Relaxed surfaces of Zr2TiN (P63/mmc)

Miller indices refer to the conventional cell with roughly a = 3.2 Å, c = 14.9 Å. A slab's termination, or an adsorbate's site, needn't be the most stable one. Unless it was free, the lattice is the bulk crystal's, which may come from another functional.

A (10-10) slab (8 N, 8 Ti and 16 Zr atoms), relaxed in r2SCAN:
32
Lattice="3.2029 0 0 0 15.1525 0 0 0 27.0199" pbc="T T F"
Ti 1.601 11.364 8.061
Zr 0 8.797 8.438
Zr 0 13.932 8.438
N 1.601 0.067 9.28
N 1.601 7.51 9.28
Zr 0 1.25 10.278
Zr 0 6.326 10.278
Ti 0 11.364 10.262
Zr 1.601 8.913 11.161
Zr 1.601 13.816 11.161
Ti 1.601 3.788 11.557
N 0 0.022 12.077
N 0 7.554 12.077
Ti 1.601 11.364 12.916
Zr 1.601 1.331 13.079
Zr 1.601 6.246 13.079
Zr 0 8.905 13.939
Zr 0 13.824 13.939
Ti 0 3.788 14.103
N 1.601 7.598 14.943
N 1.601 15.131 14.943
Ti 0 11.364 15.46
Zr 0 1.338 15.858
Zr 0 6.238 15.858
Zr 1.601 8.825 16.741
Zr 1.601 13.903 16.741
Ti 1.601 3.788 16.758
N 0 7.641 17.738
N 0 15.087 17.738
Zr 1.601 1.222 18.581
Zr 1.601 6.355 18.581
Ti 0 3.788 18.96

A (10-13) slab (20 N, 20 Ti and 40 Zr atoms), relaxed in r2SCAN:
80
Lattice="3.2029 0 0 0 34.5742 0 0 0 27.1566" pbc="T T F"
N 0 34.289 7.536
Zr 0 32.477 8.421
Zr 1.601 0.583 8.516
Zr 0 9.519 8.546
Zr 1.601 26.749 8.494
N 1.601 8.025 8.644
N 0 25.254 8.604
Zr 1.601 15.185 8.65
Ti 1.601 3.672 8.831
Ti 0 20.915 8.825
Zr 0 6.485 8.949
Zr 1.601 23.72 8.931
Zr 0 17.944 9.021
Ti 1.601 12.058 9.339
Ti 0 29.238 9.335
N 1.601 33.238 9.749
N 0 15.913 9.987
Ti 0 2.382 10.909
Zr 0 25.571 10.945
Zr 1.601 31.222 10.887
Zr 1.601 8.308 10.987
Zr 0 13.902 11.033
Ti 1.601 19.643 10.968
N 0 6.663 11.101
N 1.601 23.929 11.088
Zr 0 33.983 11.233
Zr 1.601 5.01 11.314
Zr 0 22.295 11.317
Ti 0 10.842 11.366
Zr 1.601 16.631 11.416
Ti 1.601 28.1 11.356
N 0 31.97 12.286
N 1.601 14.592 12.475
Ti 1.601 1.129 13.325
Zr 0 29.879 13.265
Zr 0 6.892 13.375
Zr 1.601 12.521 13.413
Ti 0 18.401 13.363
Zr 1.601 24.183 13.359
N 1.601 5.31 13.576
N 0 22.598 13.576
Zr 1.601 32.673 13.738
Zr 0 3.728 13.777
Ti 1.601 9.491 13.827
Zr 1.601 21.013 13.792
Ti 0 26.795 13.787
Zr 0 15.315 13.886
N 1.601 30.601 14.676
N 0 13.224 14.865
Zr 1.601 28.563 15.735
Zr 1.601 5.61 15.838
Ti 1.601 17.096 15.792
Zr 0 22.9 15.834
Ti 0 34.352 15.785
Zr 0 11.211 15.918
N 0 3.957 16.051
N 1.601 21.266 16.063
Zr 0 31.292 16.117
Zr 1.601 2.311 16.165
Ti 0 8.237 16.243
Zr 0 19.625 16.206
Ti 1.601 25.552 16.183
Zr 1.601 13.971 16.264
N 0 29.281 17.163
N 1.601 11.957 17.402
Ti 0 15.959 17.811
Ti 1.601 33.136 17.812
Zr 0 27.251 18.13
Zr 0 4.135 18.203
Zr 1.601 21.476 18.22
Ti 1.601 6.948 18.321
Ti 0 24.279 18.327
N 1.601 2.595 18.508
N 0 19.941 18.547
Zr 1.601 30.009 18.501
Zr 0 1.1 18.605
Zr 1.601 10.037 18.635
Zr 0 12.717 18.73
Zr 1.601 18.447 18.658
N 0 10.906 19.615

A (20-21) slab (16 N, 16 Ti and 32 Zr atoms, net moment 3.9 μB), relaxed in r2SCAN with the first 28 atoms held:
64
Lattice="3.2029 0 0 1.6015 30.4316 0 0 0 27.8962" pbc="T T F"
Zr 1.601 28.439 11.643
Ti 1.601 10.727 11.879
N 3.203 22.128 11.994
Ti 3.203 3.098 12.109
Zr 1.601 15.818 12.345
Zr 3.203 8.189 12.575
N 3.203 29.673 12.685
Zr 1.601 20.726 12.794
Zr 3.203 13.097 13.025
Ti 1.601 25.816 13.26
N 1.601 6.786 13.375
Ti 3.203 18.187 13.491
Zr 3.203 0.476 13.726
Zr 3.203 23.278 13.957
N 1.601 14.331 14.066
Zr 3.203 5.383 14.176
Zr 3.203 28.186 14.406
Ti 3.203 10.474 14.641
N 1.601 21.876 14.757
Ti 1.601 2.845 14.872
Zr 3.203 15.565 15.107
Zr 1.601 7.936 15.338
N 1.601 29.42 15.447
Zr 3.203 20.473 15.557
Zr 1.601 12.844 15.787
Ti 3.203 25.564 16.023
N 3.203 6.533 16.138
Ti 1.601 17.935 16.253
Zr 3.203 13.545 7.643
N 1.601 14.818 8.422
Zr 3.203 23.602 8.462
Ti 1.601 26.18 8.75
Zr 3.203 28.762 8.958
N 1.601 22.254 9.126
Zr 3.203 15.949 9.513
Ti 3.203 10.955 9.578
Zr 1.601 8.342 9.844
N 1.601 29.976 9.842
Zr 3.203 21.015 10.049
Zr 1.601 13.358 10.288
N 3.203 7.017 10.525
Zr 1.601 0.636 10.933
Ti 3.203 26.023 10.876
Ti 1.601 18.39 10.994
Zr 1.601 23.495 11.153
N 3.203 14.616 11.29
Zr 1.601 5.726 11.408
Zr 1.601 0.191 16.515
Zr 1.601 22.928 16.731
N 3.203 14.095 16.842
Zr 1.601 5.141 16.966
Ti 1.601 10.164 17.072
Ti 3.203 2.619 17.248
Zr 1.601 28.004 17.198
N 3.203 21.647 17.588
Zr 1.601 15.231 17.801
Zr 3.203 7.588 18.076
Zr 1.601 20.295 18.298
N 3.203 29.078 18.307
Ti 3.203 17.734 18.454
N 1.601 6.359 19.008
Zr 1.601 30.287 19.194
Ti 1.601 2.437 19.374
Zr 3.203 5.013 19.662

A (20-23) slab (16 N, 16 Ti and 32 Zr atoms, net moment 2.1 μB), relaxed in r2SCAN with the first 31 atoms held:
64
Lattice="3.2029 0 0 1.6015 31.4267 0 0 0 27.0529" pbc="T T F"
Zr 1.601 4.315 11.496
Zr 3.203 14.909 11.528
Ti 1.601 25.325 11.512
N 3.203 29.223 11.624
Ti 3.203 1.694 11.735
Zr 1.601 12.111 11.719
Zr 3.203 22.705 11.751
N 1.601 21.183 12.292
Ti 1.601 9.245 12.85
Zr 3.203 19.661 12.833
Zr 1.601 30.255 12.866
N 3.203 13.143 12.961
Zr 3.203 6.624 13.089
Ti 1.601 17.04 13.073
Zr 3.203 27.457 13.056
N 1.601 5.102 13.63
Zr 3.203 3.581 14.171
Zr 1.601 14.175 14.203
Ti 3.203 24.591 14.187
N 1.601 28.489 14.299
Ti 1.601 0.96 14.41
Zr 3.203 11.376 14.394
Zr 1.601 21.97 14.426
N 3.203 20.448 14.967
Ti 3.203 8.51 15.524
Zr 1.601 18.927 15.508
Zr 3.203 29.521 15.541
N 1.601 12.408 15.636
Ti 3.203 16.306 15.747
Zr 1.601 26.722 15.731
Zr 1.601 5.89 15.764
Zr 3.203 7.995 7.754
Zr 3.203 28.722 7.821
N 1.601 6.564 8.198
Ti 1.601 10.526 8.171
N 1.601 29.82 8.805
Zr 3.203 5.164 8.866
Zr 3.203 12.922 9.141
Zr 1.601 23.315 9.08
Ti 3.203 25.935 9.297
Ti 1.601 2.416 9.42
N 3.203 21.896 9.519
Zr 3.203 30.86 10.021
Zr 1.601 20.493 10.209
Ti 3.203 9.992 10.287
N 1.601 13.867 10.258
Zr 1.601 7.419 10.41
Zr 1.601 28.167 10.424
Ti 3.203 17.781 10.734
N 3.203 5.861 10.926
N 3.203 4.415 16.383
Ti 1.601 23.857 16.521
Ti 3.203 0.317 16.649
Zr 1.601 2.987 16.816
Zr 3.203 13.453 16.849
Zr 3.203 21.139 17.05
N 3.203 27.8 17.03
Zr 1.601 10.765 17.171
N 1.601 19.736 17.739
Ti 1.601 15.694 17.974
Zr 1.601 28.807 18.085
Zr 3.203 18.316 18.176
N 3.203 11.698 18.435
Zr 1.601 12.815 19.423

A (10-16) slab (12 N, 12 Ti and 24 Zr atoms), relaxed in r2SCAN with the first 16 atoms held:
48
Lattice="3.2029 0 0 0 22.5075 0 0 0 25.0503" pbc="T T F"
Zr 1.601 21.931 11.235
Ti 1.601 6.967 11.28
Zr 1.601 14.511 11.326
N 0 0.998 11.591
N 1.601 12.252 11.591
Zr 1.601 2.573 11.948
Zr 1.601 9.993 11.857
Ti 1.601 17.537 11.903
Ti 0 4.916 13.148
Zr 0 19.88 13.102
Zr 0 12.46 13.193
N 0 10.201 13.459
N 1.601 21.455 13.459
Zr 0 7.942 13.725
Zr 0 0.522 13.815
Ti 0 15.486 13.77
Zr 1.601 3.67 7.59
Zr 1.601 18.459 7.644
N 0 5.191 7.762
N 1.601 16.384 8.025
Zr 1.601 6.679 8.116
Zr 1.601 14.307 8.144
Ti 1.601 10.134 8.193
Ti 1.601 21.44 8.365
Zr 0 1.507 9.421
Zr 0 16.594 9.536
N 1.601 3.097 9.716
Ti 0 8.715 9.737
N 0 14.309 9.67
Zr 0 12.033 10
Ti 0 19.541 9.961
Zr 0 4.696 10.071
Zr 1.601 17.757 14.98
Ti 1.601 2.912 15.089
Zr 1.601 10.42 15.051
Ti 1.601 13.738 15.313
N 0 19.356 15.334
N 1.601 8.144 15.38
Zr 1.601 5.859 15.514
Zr 1.601 20.946 15.63
Ti 0 1.013 16.685
Zr 0 8.146 16.906
Ti 0 12.319 16.857
Zr 0 15.774 16.933
N 0 6.069 17.025
N 1.601 17.261 17.289
Zr 0 3.994 17.406
Zr 0 18.783 17.46
